Relaxed surfaces of Zr4SiC2 (P63/mmc)

Miller indices refer to the conventional cell with roughly a = 3.3 Å, c = 23.8 Å. A slab's termination, or an adsorbate's site, needn't be the most stable one. Unless it was free, the lattice is the bulk crystal's, which may come from another functional.

A (0001) slab (4 C, 2 Si and 8 Zr atoms), relaxed in r2SCAN:
14
Lattice="3.3245 0 0 -1.6623 2.8791 0 0 0 36.5591" pbc="T T F"
Zr 0 1.919 7.521
C 1.662 0.96 8.752
Zr 0 0 10.054
Si 0 1.919 12.17
Zr 0 0 14.296
C 1.662 0.96 15.572
Zr 0 1.919 16.842
Zr 1.662 0.96 19.717
C 0 1.919 20.987
Zr 0 0 22.263
Si 1.662 0.96 24.389
Zr 0 0 26.506
C 0 1.919 27.807
Zr 1.662 0.96 29.038

A (10-11) slab (16 C, 8 Si and 32 Zr atoms), relaxed in r2SCAN:
56
Lattice="3.3245 0 0 1.6623 24.592 0 0 0 29.7732" pbc="T T F"
Zr 1.662 15.706 8.389
Si 3.325 17.917 8.487
Zr 1.662 20.091 8.923
C 3.325 14.346 9.092
C 3.325 21.227 9.935
Zr 1.662 13.051 9.956
Zr 1.662 0.773 10.303
Si 1.662 17.704 10.315
Zr 3.325 15.537 11.138
Zr 1.662 22.301 11.058
C 3.325 1.928 11.176
Zr 1.662 10.033 11.573
Zr 3.325 19.597 11.67
C 1.662 14.146 11.941
C 3.325 8.622 12.109
Zr 1.662 3.004 12.371
Zr 3.325 12.748 12.693
C 1.662 20.758 12.805
Zr 1.662 7.238 12.902
Zr 3.325 0.342 12.965
Si 3.325 17.325 13.274
Si 3.325 5.008 13.444
Zr 3.325 21.868 13.92
Zr 1.662 15.143 14.012
C 1.662 1.521 14.099
Zr 3.325 9.594 14.24
Zr 1.662 19.225 14.555
C 3.325 13.742 14.795
C 1.662 8.153 14.978
Zr 3.325 2.67 15.218
Zr 1.662 12.302 15.533
C 3.325 20.374 15.674
Zr 3.325 6.753 15.761
Zr 1.662 0.027 15.854
Si 1.662 16.887 16.329
Si 1.662 4.571 16.499
Zr 1.662 21.553 16.808
Zr 3.325 14.658 16.871
C 3.325 1.138 16.969
Zr 1.662 9.147 17.08
Zr 3.325 18.892 17.402
C 1.662 13.274 17.664
C 3.325 7.75 17.832
Zr 1.662 2.298 18.103
Zr 3.325 11.863 18.2
Zr 1.662 6.358 18.635
C 1.662 19.967 18.597
Zr 1.662 24.187 18.715
Si 3.325 4.191 19.459
Zr 3.325 21.122 19.47
C 1.662 0.668 19.838
Zr 3.325 8.845 19.817
C 1.662 7.549 20.682
Zr 3.325 1.804 20.851
Si 1.662 3.978 21.287
Zr 3.325 6.19 21.384

A (10-10) slab (16 C, 8 Si and 32 Zr atoms), relaxed in r2SCAN with the first 24 atoms held:
56
Lattice="3.3245 0 0 0 24.4229 0 0 0 28.4359" pbc="T T F"
Zr 1.662 1.432 12.299
Si 1.662 6.106 12.299
Zr 1.662 10.78 12.299
C 1.662 14.921 12.299
C 1.662 21.713 12.299
C 0 2.71 13.258
C 0 9.501 13.258
Zr 0 13.643 13.258
Si 0 18.317 13.258
Zr 0 22.991 13.258
Zr 1.662 3.985 14.218
Zr 1.662 8.226 14.218
Zr 1.662 16.197 14.218
Zr 1.662 20.438 14.218
Zr 0 1.432 15.178
Si 0 6.106 15.178
Zr 0 10.78 15.178
C 0 14.921 15.178
C 0 21.713 15.178
C 1.662 2.71 16.137
C 1.662 9.501 16.137
Zr 1.662 13.643 16.137
Si 1.662 18.317 16.137
Zr 1.662 22.991 16.137
Si 0 18.317 8.486
Zr 1.662 16.138 8.583
Zr 1.662 20.497 8.583
C 0 14.856 9.423
C 0 21.778 9.423
Zr 0 1.569 9.559
Zr 0 10.643 9.559
C 1.662 2.798 10.333
C 1.662 9.414 10.333
Si 1.662 18.317 10.327
Zr 1.662 13.634 10.381
Zr 1.662 23.001 10.381
Zr 0 4.005 11.39
Zr 0 8.206 11.39
Zr 0 16.234 11.353
Zr 0 20.401 11.353
Zr 0 16.217 17.046
Zr 0 20.418 17.046
Zr 0 4.022 17.083
Zr 0 8.189 17.083
Zr 1.662 1.422 18.055
Si 1.662 6.106 18.109
Zr 1.662 10.789 18.055
C 1.662 15.009 18.103
C 1.662 21.625 18.103
Zr 0 13.78 18.877
Zr 0 22.854 18.877
C 0 2.645 19.013
C 0 9.567 19.013
Zr 1.662 3.926 19.853
Si 0 6.106 19.95
Zr 1.662 8.285 19.853

A (10-12) slab (16 C, 8 Si and 32 Zr atoms), relaxed in r2SCAN:
56
Lattice="3.3245 0 0 0 25.0925 0 0 0 28.0773" pbc="T T F"
Zr 1.662 14.574 7.688
Si 0 16.792 7.822
C 0 13.196 8.345
Zr 1.662 18.963 8.325
Zr 1.662 11.874 9.178
C 0 20.072 9.344
Zr 1.662 24.371 9.308
Si 1.662 16.54 9.655
C 0 0.419 10.154
Zr 0 14.335 10.419
Zr 1.662 21.196 10.494
Zr 1.662 8.755 10.77
Zr 0 18.447 11.044
C 0 7.307 11.238
C 1.662 12.922 11.183
Zr 1.662 1.53 11.349
Zr 0 11.492 11.887
Zr 0 23.909 11.924
Zr 1.662 5.882 11.968
C 1.662 19.585 12.191
Si 0 3.564 12.429
Si 0 16.104 12.583
C 1.662 0.021 13.048
Zr 1.662 13.865 13.277
Zr 0 20.709 13.332
Zr 0 8.201 13.401
Zr 1.662 18.004 13.896
C 0 12.433 14.008
C 1.662 6.713 14.069
Zr 0 1.142 14.181
Zr 1.662 10.945 14.676
Zr 1.662 23.53 14.746
Zr 0 5.281 14.8
C 0 19.125 15.029
Si 1.662 3.043 15.495
Si 1.662 15.583 15.648
C 0 24.654 15.886
Zr 0 13.264 16.109
Zr 1.662 7.654 16.19
Zr 1.662 20.33 16.154
Zr 0 17.617 16.729
C 1.662 11.839 16.84
C 0 6.224 16.894
Zr 1.662 0.699 17.034
Zr 0 10.392 17.308
Zr 0 23.043 17.583
Zr 1.662 4.811 17.658
C 1.662 18.727 17.924
Si 0 2.606 18.423
C 1.662 24.167 18.734
Zr 0 19.868 18.77
Zr 0 7.273 18.9
C 1.662 5.95 19.732
Zr 0 0.183 19.752
Si 1.662 2.355 20.256
Zr 0 4.572 20.389
